Relaxed structures from a DFT study of these cases:
- tetrakis(dimethylamido)hafnium adsorbed on a full inhibitor layer of 2,2,6,6-tetramethyl-3,5-heptanedione (enol) (bound by Hthd → C11H19O2* + ½ H2; 1.3 per nm²) on bare Cu(111)
- the reaction [C11H19O2]* + Hf(NMe2)4 → NMe2* + [C11H19O2]Hf(NMe2)3* (Hf(NMe2)4 = tetrakis(dimethylamido)hafnium) at a full inhibitor layer of 2,2,6,6-tetramethyl-3,5-heptanedione (enol) (bound by Hthd → C11H19O2* + ½ H2; 1.3 per nm²) on bare Cu(111)
- the reaction Hf(NMe2)4 → C8H23HfN4* + H* (by C-H scission; Hf(NMe2)4 = tetrakis(dimethylamido)hafnium) at a full inhibitor layer of 2,2,6,6-tetramethyl-3,5-heptanedione (enol) (bound by Hthd → C11H19O2* + ½ H2; 1.3 per nm²) on bare Cu(111)
- the reaction Hf(NMe2)4 → Hf(NMe2)3* + NMe2* (Hf(NMe2)4 = tetrakis(dimethylamido)hafnium) at a full inhibitor layer of 2,2,6,6-tetramethyl-3,5-heptanedione (enol) (bound by Hthd → C11H19O2* + ½ H2; 1.3 per nm²) on bare Cu(111)
- tetrakis(dimethylamido)hafnium adsorbed on a full inhibitor layer of 2,2,6,6-tetramethyl-3,5-heptanedione (enol) (bound by Hthd → C11H19O2* + ½ H2; 1.3 per nm²), less one molecule per cell, on bare Cu(111)
- the reaction Hf(NMe2)4 → C8H23HfN4* + H* (by C-H scission; Hf(NMe2)4 = tetrakis(dimethylamido)hafnium) at a full inhibitor layer of 2,2,6,6-tetramethyl-3,5-heptanedione (enol) (bound by Hthd → C11H19O2* + ½ H2; 1.3 per nm²), less one molecule per cell, on bare Cu(111)

They can include metastable forms and reference structures, such as a clean host or a free molecule. Learned potentials proposed many of the starting structures, and made any amorphous part.

A slab (C19Cu108H43HfN4O2), relaxed in r2SCAN+rVV10 with the first 54 atoms held:
177
Lattice="13.0813 0 0 -6.5407 11.3288 0 0 0 25" pbc="T T F"
Cu 2.907 0 6
Cu 7.267 0 6
Cu 11.628 0 6
Cu 0.727 1.259 6
Cu 5.087 1.259 6
Cu 9.448 1.259 6
Cu -1.454 2.518 6
Cu 2.907 2.518 6
Cu 7.267 2.518 6
Cu 0.727 3.776 6
Cu 5.087 3.776 6
Cu 9.448 3.776 6
Cu -1.454 5.035 6
Cu 2.907 5.035 6
Cu 7.267 5.035 6
Cu -3.634 6.294 6
Cu 0.727 6.294 6
Cu 5.087 6.294 6
Cu -1.454 7.553 6
Cu 2.907 7.553 6
Cu 7.267 7.553 6
Cu -3.634 8.811 6
Cu 0.727 8.811 6
Cu 5.087 8.811 6
Cu -5.814 10.07 6
Cu -1.453 10.07 6
Cu 2.907 10.07 6
Cu 1.454 0 8.056
Cu 5.814 0 8.056
Cu 10.174 0 8.056
Cu -0.727 1.259 8.056
Cu 3.634 1.259 8.056
Cu 7.994 1.259 8.056
Cu 1.454 2.518 8.056
Cu 5.814 2.518 8.056
Cu 10.174 2.518 8.056
Cu -0.727 3.776 8.056
Cu 3.634 3.776 8.056
Cu 7.994 3.776 8.056
Cu -2.907 5.035 8.056
Cu 1.454 5.035 8.056
Cu 5.814 5.035 8.056
Cu -0.727 6.294 8.056
Cu 3.634 6.294 8.056
Cu 7.994 6.294 8.056
Cu -2.907 7.553 8.056
Cu 1.454 7.553 8.056
Cu 5.814 7.553 8.056
Cu -5.087 8.811 8.056
Cu -0.727 8.811 8.056
Cu 3.634 8.811 8.056
Cu -2.907 10.07 8.056
Cu 1.454 10.07 8.056
Cu 5.814 10.07 8.056
Cu 2.157 1.238 10.105
Cu 10.891 1.25 10.093
Cu 6.541 1.26 10.107
Cu 0 2.509 10.071
Cu 4.351 2.496 10.081
Cu 8.718 2.519 10.138
Cu 2.178 3.756 10.076
Cu 6.539 3.754 10.096
Cu -0.019 5.022 10.109
Cu 4.358 5.019 10.073
Cu 8.728 5.014 10.109
Cu -2.181 6.275 10.104
Cu 2.187 6.298 10.129
Cu 6.55 6.312 10.105
Cu -0.002 7.539 10.087
Cu 4.326 7.528 10.076
Cu 8.688 7.55 10.131
Cu -2.188 8.795 10.086
Cu 6.56 8.789 10.079
Cu -0.005 10.042 10.079
Cu -4.361 10.065 10.086
Cu 4.353 10.091 10.087
Cu -2.18 11.31 10.086
Cu 2.168 11.314 10.092
Cu 6.503 11.311 10.119
Cu 10.895 3.757 10.15
Cu 2.206 8.787 10.18
Cu 5.096 8.792 11.974
Cu 5.049 1.228 12.124
Cu 9.443 1.233 12.101
Cu -1.402 2.486 12.122
Cu 2.902 2.484 12.128
Cu 0.759 3.774 12.098
Cu 5.062 3.752 12.101
Cu 2.904 4.982 12.09
Cu 7.242 5.026 12.074
Cu 0.734 6.296 12.119
Cu 5.092 6.26 12.07
Cu 9.426 6.325 12.092
Cu -1.456 7.555 12.129
Cu -3.633 8.808 12.124
Cu 0.717 8.791 12.127
Cu -1.472 10.048 12.135
Cu 7.275 10.048 12.095
Cu -3.641 11.308 12.13
Cu 0.676 11.278 12.081
Cu 0.744 1.235 12.166
Cu 7.198 2.486 12.189
Cu 9.435 3.79 12.209
Cu -1.425 5.06 12.195
Cu 2.919 10.072 12.187
Cu 5.043 11.295 12.335
Cu 2.971 7.503 12.402
Cu 7.208 7.557 12.421
H -0.652 1.315 13.095
O 8.352 2.517 13.904
O 10.678 4.089 13.92
H 2.87 10.371 14.149
C 3.795 10.982 14.081
H 6.999 0.425 14.509
H 10.091 0.629 14.508
H 0.092 4.445 14.485
H 8.604 5.996 14.503
N 3.225 7.271 14.472
H 5.816 2.774 14.588
H 2.825 5.171 14.558
H 6.948 5.383 14.6
H 4.524 5.589 14.608
N 7.107 7.493 14.595
Hf 5.111 8.287 14.676
H -1.493 6.421 14.774
H -4.051 8.38 14.773
N 4.887 10.354 14.75
H 1.164 7.121 14.921
H 1.78 8.767 14.876
H -5.385 9.516 14.871
H -0.143 0.499 15.019
C 3.531 5.918 14.952
C 7.617 6.174 14.956
C 8.442 2.615 15.174
C 10.568 3.946 15.185
C 2.03 7.746 15.172
C 8.008 8.507 15.16
C -0.059 4.179 15.537
C 7.142 0.527 15.59
H 0.063 3.097 15.628
C 5.68 11.235 15.597
C 6.007 2.761 15.665
C 9.522 3.246 15.807
C -1.586 6.15 15.83
H 1.48 11.275 15.881
C 7.299 1.998 15.998
H 6.06 3.792 16.023
C -1.436 4.634 16.034
H 7.744 6.07 16.044
H 6.266 0.096 16.08
H 11.569 0.604 16.14
H 5.156 2.275 16.149
H 0.724 4.666 16.124
H 3.505 5.881 16.05
H -2.558 6.499 16.19
H 2.179 7.716 16.261
H 8.036 8.44 16.258
H 6.23 10.64 16.328
H -0.808 6.677 16.388
N 5.002 8.206 16.74
H 9.53 3.229 16.882
H 6 6.363 16.958
H 3.752 9.887 16.962
C 7.532 2.063 17.507
C -1.542 4.324 17.528
C 5.547 7.147 17.563
C 4.24 9.123 17.567
H -1.467 3.252 17.725
H 8.435 1.524 17.802
H 7.607 3.093 17.864
H 6.686 1.598 18.017
H -2.475 4.694 17.959
H -0.72 4.817 18.051
H 3.461 8.596 18.138
H 4.764 6.673 18.175
H 6.314 7.519 18.261
H 4.883 9.631 18.302

A slab (C19Cu108H43HfN4O2), relaxed in r2SCAN+rVV10 with the first 54 atoms held:
177
Lattice="13.0813 0 0 -6.5407 11.3288 0 0 0 25" pbc="T T F"
Cu 2.907 0 6
Cu 7.267 0 6
Cu 11.628 0 6
Cu 0.727 1.259 6
Cu 5.087 1.259 6
Cu 9.448 1.259 6
Cu -1.454 2.518 6
Cu 2.907 2.518 6
Cu 7.267 2.518 6
Cu 0.727 3.776 6
Cu 5.087 3.776 6
Cu 9.448 3.776 6
Cu -1.454 5.035 6
Cu 2.907 5.035 6
Cu 7.267 5.035 6
Cu -3.634 6.294 6
Cu 0.727 6.294 6
Cu 5.087 6.294 6
Cu -1.454 7.553 6
Cu 2.907 7.553 6
Cu 7.267 7.553 6
Cu -3.634 8.811 6
Cu 0.727 8.811 6
Cu 5.087 8.811 6
Cu -5.814 10.07 6
Cu -1.453 10.07 6
Cu 2.907 10.07 6
Cu 1.454 0 8.056
Cu 5.814 0 8.056
Cu 10.174 0 8.056
Cu -0.727 1.259 8.056
Cu 3.634 1.259 8.056
Cu 7.994 1.259 8.056
Cu 1.454 2.518 8.056
Cu 5.814 2.518 8.056
Cu 10.174 2.518 8.056
Cu -0.727 3.776 8.056
Cu 3.634 3.776 8.056
Cu 7.994 3.776 8.056
Cu -2.907 5.035 8.056
Cu 1.454 5.035 8.056
Cu 5.814 5.035 8.056
Cu -0.727 6.294 8.056
Cu 3.634 6.294 8.056
Cu 7.994 6.294 8.056
Cu -2.907 7.553 8.056
Cu 1.454 7.553 8.056
Cu 5.814 7.553 8.056
Cu -5.087 8.811 8.056
Cu -0.727 8.811 8.056
Cu 3.634 8.811 8.056
Cu -2.907 10.07 8.056
Cu 1.454 10.07 8.056
Cu 5.814 10.07 8.056
Cu 6.545 8.798 10.047
Cu 2.172 1.236 10.081
Cu 10.89 1.219 10.112
Cu 6.536 1.266 10.101
Cu 0 2.501 10.074
Cu 4.325 2.496 10.106
Cu 2.172 3.762 10.078
Cu 6.537 3.751 10.098
Cu 10.875 3.766 10.132
Cu -0.016 4.997 10.135
Cu 4.348 5.016 10.078
Cu 8.719 4.999 10.117
Cu -2.184 6.265 10.105
Cu 2.181 6.301 10.129
Cu 6.529 6.284 10.074
Cu -0.009 7.526 10.078
Cu 4.319 7.523 10.085
Cu 8.71 7.537 10.083
Cu -2.191 8.789 10.085
Cu 2.187 8.782 10.146
Cu -0.013 10.042 10.073
Cu -4.374 10.056 10.083
Cu 4.347 10.073 10.092
Cu -2.189 11.306 10.083
Cu 2.158 11.316 10.07
Cu 8.725 2.499 10.171
Cu 6.51 11.326 10.152
Cu 11.647 2.469 12.048
Cu 5.11 8.759 11.995
Cu 5.034 1.225 12.116
Cu 5.039 3.759 12.101
Cu 2.902 5.033 12.103
Cu 7.224 5.053 12.088
Cu 0.731 6.288 12.118
Cu 5.086 6.262 12.088
Cu 9.414 6.32 12.095
Cu -1.467 7.546 12.118
Cu 7.248 7.547 12.121
Cu -3.64 8.792 12.124
Cu 0.68 8.783 12.102
Cu -1.48 10.039 12.133
Cu 7.281 10.032 12.118
Cu 2.862 10.073 12.119
Cu -3.636 11.281 12.114
Cu 0.654 11.287 12.071
Cu 0.748 1.24 12.164
Cu 9.458 1.167 12.156
Cu 2.892 2.495 12.185
Cu 7.183 2.467 12.182
Cu 0.745 3.755 12.163
Cu 9.437 3.756 12.247
Cu -1.426 5.042 12.205
Cu 5.139 11.234 12.314
Cu 2.945 7.578 12.41
H 1.435 2.493 13.133
C 9.804 0.129 13.943
O 8.05 3.148 13.906
O -2.537 4.415 13.952
H 2.591 10.624 14.22
N 4.642 11.192 14.318
H 9.404 1.013 14.456
H 6.552 1.137 14.465
N 3.153 7.736 14.484
H 11.561 1.926 14.566
H 5.536 3.562 14.576
H -0.09 4.727 14.632
H 4.573 6.166 14.611
H -1.589 6.807 14.617
H 8.203 6.927 14.702
H 1.461 8.996 14.742
Hf 4.84 9.093 14.736
H -4.573 9.326 14.84
H 2.916 5.656 14.875
H 6.605 6.219 14.897
H 1.125 7.275 14.877
H -0.213 0.87 15.087
C 11.783 0.969 15.06
C 3.626 6.472 15.068
C 1.865 8.05 15.113
N 6.672 8.31 15.116
C 8.128 3.239 15.177
C 10.335 4.435 15.21
C 7.262 7.004 15.272
H -5.904 10.347 15.381
C 6.7 1.214 15.547
C 7.618 9.348 15.486
C 5.708 3.506 15.657
C -0.304 4.615 15.698
C -1.766 6.653 15.686
H 7.532 0.565 15.83
C 9.21 3.854 15.822
H -2.745 7.072 15.932
H 5.795 0.837 16.029
C 6.95 2.664 15.981
H -0.216 3.555 15.952
H 5.813 4.52 16.047
H 11.393 1.01 16.085
H 4.823 3.053 16.111
C -1.692 5.163 16.055
H 3.76 6.564 16.159
H -1.006 7.209 16.24
H 1.972 8.113 16.205
H 0.46 5.162 16.256
H 7.503 6.788 16.327
H 2.895 10.819 16.421
H -5.14 9.24 16.533
N 4.436 9.411 16.734
H 9.171 3.897 16.896
C 3.41 10.302 17.234
C 7.18 2.686 17.492
H 5.87 8.077 17.496
C -1.907 5.015 17.561
H 8.064 2.108 17.774
C 5.095 8.758 17.847
H 2.648 9.763 17.818
H 7.29 3.702 17.875
H -1.888 3.968 17.872
H -2.851 5.458 17.884
H 3.834 11.07 17.9
H 6.316 2.24 17.989
H -1.103 5.534 18.086
H 4.38 8.178 18.452
H 5.56 9.49 18.526

A slab (C11Cu108H19O2), relaxed in r2SCAN+rVV10 with the first 54 atoms held:
140
Lattice="13.0813 0 0 -6.5407 11.3288 0 0 0 25" pbc="T T F"
Cu 2.907 0 6
Cu 7.267 0 6
Cu 11.628 0 6
Cu 0.727 1.259 6
Cu 5.087 1.259 6
Cu 9.448 1.259 6
Cu -1.454 2.518 6
Cu 2.907 2.518 6
Cu 7.267 2.518 6
Cu 0.727 3.776 6
Cu 5.087 3.776 6
Cu 9.448 3.776 6
Cu -1.454 5.035 6
Cu 2.907 5.035 6
Cu 7.267 5.035 6
Cu -3.634 6.294 6
Cu 0.727 6.294 6
Cu 5.087 6.294 6
Cu -1.454 7.553 6
Cu 2.907 7.553 6
Cu 7.267 7.553 6
Cu -3.634 8.811 6
Cu 0.727 8.811 6
Cu 5.087 8.811 6
Cu -5.814 10.07 6
Cu -1.453 10.07 6
Cu 2.907 10.07 6
Cu 1.454 0 8.056
Cu 5.814 0 8.056
Cu 10.174 0 8.056
Cu -0.727 1.259 8.056
Cu 3.634 1.259 8.056
Cu 7.994 1.259 8.056
Cu 1.454 2.518 8.056
Cu 5.814 2.518 8.056
Cu 10.174 2.518 8.056
Cu -0.727 3.776 8.056
Cu 3.634 3.776 8.056
Cu 7.994 3.776 8.056
Cu -2.907 5.035 8.056
Cu 1.454 5.035 8.056
Cu 5.814 5.035 8.056
Cu -0.727 6.294 8.056
Cu 3.634 6.294 8.056
Cu 7.994 6.294 8.056
Cu -2.907 7.553 8.056
Cu 1.454 7.553 8.056
Cu 5.814 7.553 8.056
Cu -5.087 8.811 8.056
Cu -0.727 8.811 8.056
Cu 3.634 8.811 8.056
Cu -2.907 10.07 8.056
Cu 1.454 10.07 8.056
Cu 5.814 10.07 8.056
Cu 2.174 1.244 10.096
Cu 10.893 1.242 10.084
Cu 6.544 1.257 10.12
Cu -0.001 2.505 10.089
Cu 4.352 2.502 10.089
Cu 8.717 2.519 10.15
Cu 2.179 3.766 10.091
Cu 6.537 3.756 10.112
Cu 10.879 3.765 10.147
Cu -0.022 5.018 10.117
Cu 4.355 5.027 10.091
Cu 8.721 5.006 10.125
Cu -2.185 6.272 10.111
Cu 2.177 6.279 10.089
Cu 6.531 6.285 10.091
Cu -0.006 7.54 10.091
Cu 4.352 7.544 10.095
Cu 8.708 7.543 10.089
Cu -2.195 8.798 10.092
Cu 2.17 8.796 10.095
Cu 6.528 8.803 10.096
Cu -4.373 10.058 10.095
Cu -0.016 10.053 10.091
Cu 4.351 10.055 10.096
Cu -2.19 11.31 10.088
Cu 2.165 11.31 10.089
Cu 6.534 11.315 10.095
Cu 0.73 1.225 12.14
Cu 5.049 1.223 12.119
Cu 9.466 1.176 12.103
Cu 11.657 2.437 12.1
Cu 2.892 2.491 12.134
Cu 0.743 3.741 12.121
Cu 5.042 3.764 12.113
Cu 2.894 5.019 12.135
Cu 7.216 5.069 12.109
Cu 0.742 6.291 12.121
Cu 5.061 6.286 12.135
Cu 9.41 6.336 12.104
Cu 2.898 7.534 12.144
Cu -1.455 7.566 12.118
Cu 7.243 7.555 12.142
Cu -3.647 8.809 12.14
Cu 0.72 8.793 12.136
Cu 5.073 8.791 12.138
Cu 2.898 10.03 12.139
Cu 7.256 10.05 12.138
Cu -1.468 10.054 12.137
Cu -3.648 11.305 12.139
Cu 0.715 11.279 12.126
Cu 5.087 11.284 12.146
Cu 7.202 2.454 12.195
Cu 9.448 3.741 12.246
Cu -1.398 5.046 12.189
O 8.136 3.224 13.853
O -2.478 4.514 13.851
H 5.634 3.102 14.441
H 0.058 4.34 14.494
H -1.082 6.609 14.489
H 7.02 0.945 14.578
C 8.27 3.278 15.126
C 10.487 4.439 15.124
C 5.815 3.265 15.509
C 7.148 1.135 15.649
C -0.162 4.242 15.562
C -1.278 6.495 15.56
H 5.801 4.343 15.693
H -0.257 3.178 15.794
C 9.379 3.859 15.752
H -2.177 7.067 15.803
C 7.147 2.644 15.95
C -1.435 5.015 15.94
H 8.084 0.667 15.967
H 4.99 2.806 16.057
H 0.692 4.644 16.113
H -0.432 6.928 16.099
H 6.321 0.655 16.175
H 9.384 3.85 16.826
C 7.309 2.847 17.457
C -1.646 4.913 17.451
H 7.329 3.907 17.722
H 8.214 2.371 17.84
H -1.737 3.876 17.781
H -2.532 5.464 17.775
H 6.457 2.393 17.967
H -0.782 5.347 17.957

A slab (C19Cu108H43HfN4O2), relaxed in r2SCAN+rVV10 with the first 54 atoms held:
177
Lattice="13.0813 0 0 -6.5407 11.3288 0 0 0 25" pbc="T T F"
Cu 2.907 0 6
Cu 7.267 0 6
Cu 11.628 0 6
Cu 0.727 1.259 6
Cu 5.087 1.259 6
Cu 9.448 1.259 6
Cu -1.454 2.518 6
Cu 2.907 2.518 6
Cu 7.267 2.518 6
Cu 0.727 3.776 6
Cu 5.087 3.776 6
Cu 9.448 3.776 6
Cu -1.454 5.035 6
Cu 2.907 5.035 6
Cu 7.267 5.035 6
Cu -3.634 6.294 6
Cu 0.727 6.294 6
Cu 5.087 6.294 6
Cu -1.454 7.553 6
Cu 2.907 7.553 6
Cu 7.267 7.553 6
Cu -3.634 8.811 6
Cu 0.727 8.811 6
Cu 5.087 8.811 6
Cu -5.814 10.07 6
Cu -1.453 10.07 6
Cu 2.907 10.07 6
Cu 1.454 0 8.056
Cu 5.814 0 8.056
Cu 10.174 0 8.056
Cu -0.727 1.259 8.056
Cu 3.634 1.259 8.056
Cu 7.994 1.259 8.056
Cu 1.454 2.518 8.056
Cu 5.814 2.518 8.056
Cu 10.174 2.518 8.056
Cu -0.727 3.776 8.056
Cu 3.634 3.776 8.056
Cu 7.994 3.776 8.056
Cu -2.907 5.035 8.056
Cu 1.454 5.035 8.056
Cu 5.814 5.035 8.056
Cu -0.727 6.294 8.056
Cu 3.634 6.294 8.056
Cu 7.994 6.294 8.056
Cu -2.907 7.553 8.056
Cu 1.454 7.553 8.056
Cu 5.814 7.553 8.056
Cu -5.087 8.811 8.056
Cu -0.727 8.811 8.056
Cu 3.634 8.811 8.056
Cu -2.907 10.07 8.056
Cu 1.454 10.07 8.056
Cu 5.814 10.07 8.056
Cu -4.349 10.058 10.05
Cu 13.045 0 10.091
Cu 2.179 1.237 10.084
Cu 10.903 1.221 10.114
Cu 6.547 1.263 10.116
Cu -0.005 2.507 10.076
Cu 4.355 2.511 10.093
Cu 8.72 2.523 10.149
Cu 2.187 3.765 10.09
Cu 6.528 3.758 10.117
Cu 10.876 3.767 10.146
Cu -0.029 5.017 10.117
Cu 4.365 5.043 10.086
Cu 8.726 5.006 10.113
Cu -2.179 6.274 10.106
Cu 2.175 6.258 10.092
Cu 6.521 6.307 10.15
Cu -0.002 7.54 10.088
Cu 4.341 7.525 10.092
Cu 8.682 7.542 10.112
Cu -2.186 8.793 10.082
Cu 2.171 8.799 10.075
Cu 6.524 8.785 10.094
Cu -0.009 10.056 10.087
Cu -2.182 11.312 10.089
Cu 2.168 11.318 10.079
Cu 4.371 10.063 10.158
Cu -5.777 10.087 12.002
Cu 0.75 1.248 12.1
Cu 5.06 1.231 12.118
Cu 9.468 1.176 12.088
Cu 11.655 2.449 12.076
Cu 2.894 2.48 12.121
Cu 0.735 3.747 12.106
Cu 5.052 3.768 12.144
Cu 7.27 5.039 12.076
Cu -3.644 6.317 12.088
Cu 0.718 6.277 12.128
Cu 2.825 7.542 12.088
Cu -1.45 7.555 12.118
Cu 5.043 8.729 12.129
Cu -3.612 8.815 12.108
Cu 0.697 8.794 12.142
Cu 2.858 10.033 12.104
Cu -1.457 10.057 12.131
Cu -3.64 11.305 12.139
Cu 0.709 11.288 12.119
Cu 7.211 2.466 12.208
Cu -1.427 5.038 12.214
Cu 2.883 5.007 12.168
Cu 9.449 3.73 12.27
Cu 5.048 6.287 12.277
Cu 7.307 7.609 12.296
Cu 5.134 11.249 12.397
H 4.289 4.924 13.129
O 8.19 3.036 13.962
O -2.478 4.451 13.96
C 5.464 7.583 13.977
H 4.854 8.491 14.181
N 6.86 7.792 14.308
H -0.004 4.722 14.513
N 5.271 11.188 14.477
H 6.884 0.891 14.593
H 0.166 1.42 14.577
H 5.668 3.179 14.64
H 7.174 5.726 14.612
H 5 6.791 14.574
H -1.62 6.808 14.728
H 3.54 9.982 14.732
H 9.799 0.39 14.815
H 3.718 0.868 14.812
H 11.586 1.948 14.782
H -2.449 9.77 14.784
Hf 6.989 9.892 14.766
C 12.287 1.138 15.023
C 7.442 6.688 15.067
H 8.53 6.753 15.054
C 3.966 10.925 15.086
H 2.121 1.513 15.191
C 8.312 3.105 15.229
C 10.478 4.375 15.227
H -3.773 8.694 15.199
N -4.298 10.739 15.161
C 2.818 0.707 15.425
C -3.342 9.68 15.423
C -0.132 4.598 15.592
C 7.018 1.01 15.672
C 5.879 3.233 15.712
H 0.03 3.547 15.839
C -1.647 6.582 15.799
C 9.403 3.728 15.858
H 7.885 0.421 15.98
H 5.935 4.285 16
H 12.39 1.088 16.12
C 7.175 2.486 16.061
C -1.513 5.074 16.058
H 0.645 5.186 16.086
H 7.092 6.697 16.109
H 6.134 0.595 16.164
H 5.04 2.778 16.243
H -2.582 6.964 16.216
H 4.046 10.89 16.182
H -0.82 7.116 16.274
H 4.882 8.337 16.404
H 3.117 0.8 16.482
H -3.021 9.67 16.477
N 6.569 9.563 16.756
H 9.409 3.722 16.933
C 5.475 8.738 17.229
C 7.406 2.574 17.569
C -1.634 4.819 17.561
H -4.97 10.738 17.567
H -1.573 3.754 17.797
H 5.84 7.885 17.822
H 8.314 2.049 17.873
H 7.469 3.609 17.913
H 4.792 9.306 17.879
C -5.772 10.076 17.892
H -2.565 5.215 17.971
H 6.564 2.105 18.084
H -0.81 5.321 18.073
H -5.328 9.261 18.485
H 6.655 10.643 18.572

A slab (C19Cu108H43HfN4O2), relaxed in r2SCAN+rVV10 with the first 54 atoms held:
177
Lattice="13.0813 0 0 -6.5407 11.3288 0 0 0 25" pbc="T T F"
Cu 2.907 0 6
Cu 7.267 0 6
Cu 11.628 0 6
Cu 0.727 1.259 6
Cu 5.087 1.259 6
Cu 9.448 1.259 6
Cu -1.454 2.518 6
Cu 2.907 2.518 6
Cu 7.267 2.518 6
Cu 0.727 3.776 6
Cu 5.087 3.776 6
Cu 9.448 3.776 6
Cu -1.454 5.035 6
Cu 2.907 5.035 6
Cu 7.267 5.035 6
Cu -3.634 6.294 6
Cu 0.727 6.294 6
Cu 5.087 6.294 6
Cu -1.454 7.553 6
Cu 2.907 7.553 6
Cu 7.267 7.553 6
Cu -3.634 8.811 6
Cu 0.727 8.811 6
Cu 5.087 8.811 6
Cu -5.814 10.07 6
Cu -1.453 10.07 6
Cu 2.907 10.07 6
Cu 1.454 0 8.056
Cu 5.814 0 8.056
Cu 10.174 0 8.056
Cu -0.727 1.259 8.056
Cu 3.634 1.259 8.056
Cu 7.994 1.259 8.056
Cu 1.454 2.518 8.056
Cu 5.814 2.518 8.056
Cu 10.174 2.518 8.056
Cu -0.727 3.776 8.056
Cu 3.634 3.776 8.056
Cu 7.994 3.776 8.056
Cu -2.907 5.035 8.056
Cu 1.454 5.035 8.056
Cu 5.814 5.035 8.056
Cu -0.727 6.294 8.056
Cu 3.634 6.294 8.056
Cu 7.994 6.294 8.056
Cu -2.907 7.553 8.056
Cu 1.454 7.553 8.056
Cu 5.814 7.553 8.056
Cu -5.087 8.811 8.056
Cu -0.727 8.811 8.056
Cu 3.634 8.811 8.056
Cu -2.907 10.07 8.056
Cu 1.454 10.07 8.056
Cu 5.814 10.07 8.056
Cu -4.35 10.063 10.049
Cu 13.046 0.002 10.091
Cu 2.176 1.242 10.082
Cu 10.902 1.222 10.112
Cu 6.545 1.265 10.111
Cu -0.007 2.51 10.075
Cu 4.35 2.503 10.081
Cu 8.718 2.523 10.15
Cu 2.177 3.759 10.075
Cu 6.535 3.757 10.099
Cu 10.876 3.764 10.14
Cu -0.018 5.031 10.138
Cu 4.369 5.045 10.107
Cu 8.727 5.005 10.114
Cu -2.181 6.269 10.097
Cu 2.17 6.265 10.07
Cu 6.532 6.309 10.124
Cu -0.004 7.537 10.08
Cu 4.326 7.534 10.09
Cu 8.684 7.545 10.112
Cu -2.188 8.796 10.075
Cu 2.172 8.796 10.068
Cu 6.528 8.785 10.089
Cu 0 10.036 10.102
Cu 4.373 10.065 10.142
Cu -2.179 11.317 10.082
Cu 2.166 11.32 10.072
Cu -5.784 10.088 12.003
Cu 0.751 1.249 12.1
Cu 5.057 1.233 12.119
Cu 9.468 1.183 12.084
Cu 11.656 2.443 12.077
Cu 2.906 2.496 12.127
Cu 0.74 3.741 12.111
Cu 5.062 3.759 12.105
Cu 2.896 4.986 12.102
Cu 7.245 5.036 12.064
Cu 9.427 6.311 12.081
Cu 2.841 7.524 12.119
Cu -1.479 7.556 12.094
Cu 5.046 8.745 12.107
Cu -3.619 8.822 12.107
Cu 2.866 10.049 12.079
Cu -1.458 10.057 12.12
Cu -3.636 11.312 12.121
Cu 0.706 11.29 12.108
Cu 7.215 2.467 12.206
Cu -1.427 5.034 12.202
Cu 0.723 6.274 12.172
Cu 5.058 6.292 12.203
Cu 0.701 8.789 12.186
Cu 9.447 3.74 12.277
Cu 7.306 7.612 12.298
Cu 5.124 11.242 12.408
H 1.442 7.531 13.127
O 8.194 3.035 13.959
O -2.467 4.429 13.96
C 5.423 7.416 13.956
H 4.749 8.255 14.216
N 6.804 7.709 14.3
H 5.029 6.549 14.506
N 5.19 11.108 14.484
H 6.881 0.905 14.625
H -0.001 1.407 14.632
H 5.662 3.208 14.574
H 0.015 4.542 14.576
H 7.26 5.663 14.55
H -1.441 6.73 14.633
H 3.522 9.807 14.683
H 9.682 0.194 14.787
H 3.571 0.864 14.788
H 11.391 1.845 14.832
H -2.51 9.789 14.802
Hf 6.907 9.815 14.755
C 7.448 6.629 15.04
C 12.133 1.068 15.062
H 8.53 6.769 15.056
C 3.888 10.766 15.06
H 1.954 1.458 15.163
C 8.292 3.137 15.225
C 10.472 4.381 15.227
H -3.798 8.668 15.218
N -4.395 10.69 15.159
C 2.677 0.679 15.406
C -3.404 9.669 15.436
C 6.994 1.056 15.703
C 5.84 3.273 15.652
C -0.148 4.482 15.656
C -1.539 6.564 15.711
C 9.379 3.763 15.857
H 5.873 4.327 15.936
H 7.862 0.487 16.042
C 7.134 2.546 16.049
H -0.063 3.437 15.962
H 0.651 5.045 16.145
C -1.51 5.068 16.054
H 7.076 6.579 16.072
H -2.471 7.02 16.051
H 6.106 0.648 16.192
H 12.228 1.001 16.159
H 4.99 2.809 16.159
H -0.71 7.076 16.206
H 3.95 10.715 16.157
H 4.935 8.076 16.394
H 2.976 0.796 16.461
H -3.091 9.68 16.492
N 6.493 9.461 16.743
H 9.368 3.785 16.932
C 5.459 8.565 17.218
H -5.153 10.77 17.547
C 7.331 2.684 17.559
C -1.691 4.905 17.564
H 4.705 9.096 17.821
H 8.231 2.166 17.9
H 7.392 3.73 17.868
H -1.685 3.854 17.861
H -2.619 5.363 17.915
H 5.878 7.775 17.862
C 7.149 10.084 17.876
H 6.477 2.236 18.072
H -0.864 5.401 18.077
H 7.607 9.332 18.538
H 6.432 10.65 18.492
